Crystal record: Ni2CrSe4 (P-42m)

Ni2CrSe4 was built from Cu2CrSe4 (P-42m; itself a constructed crystal) by replacing Cu by Ni.

The geometry is from rev-vdW-DF2 (VASP, 500 eV cutoff) under symmetry constraints.

Computing times, on virtual CPUs of a shared Intel Xeon server
Method | k-points | One run
rev-vdW-DF2 (VASP) | 7×7×7 | not given
r2SCAN+rVV10 (VASP) | 7×7×7 | not given
M06-SX (VASP) | 4×4×4 | not given
PBEsol+DMFT (w2dynamics) | 6×6×6 | 11 min on 8 CPUs
One run is the wall time to compute the 7-atom cell from scratch, at fixed geometry with those k-points, plus any analysis of its bands, orbitals and charges, which differs between methods. DMFT's k-points and times are for primitive cells, which can have fewer atoms, and one run covers its bands and all the iterations of its loop.

The properties listed below are for a state with no moment on Cr or Ni. The density of states is a broadened average over interpolated bands, and can be 20% or more from the value at the Fermi level itself.

The crystal is tetragonal (P-42m). Its primitive cell in extended XYZ format, in Å:
7
Lattice="5.2992 0 0 0 5.2992 0 0 0 5.2693" pbc="T T T"
Cr 0 0 0
Ni 2.65 0 0
Ni 0 2.65 0
Se 1.278 1.278 1.367
Se 1.278 4.021 3.902
Se 4.021 4.021 1.367
Se 4.021 1.278 3.902

Method | Formation energy (eV/atom) | Volume per atom (Å³) | Density of states at E_F (states/eV per atom)
rev-vdW-DF2 | −0.310 | 21.14 | 1.09

It has no band gap in rev-vdW-DF2, and the states at the Fermi level are mainly Ni d and Se p. The hybrid HSE06 in the program VASP has no result, as it failed a test of convergence. Dynamical mean-field theory (PBEsol+DMFT in w2dynamics; U = 4.5 eV and J = 0.7 eV on Cr d; U = 8.5 eV and J = 0.93 eV on Ni d; a static U of 3 eV on Se p) describes the paramagnet at 600 K. Such results depend on U and J, and some true Mott insulators stay metals. The paramagnet is a Fermi liquid. It has a mass enhancement of 1.4 and no large unscreened d moment.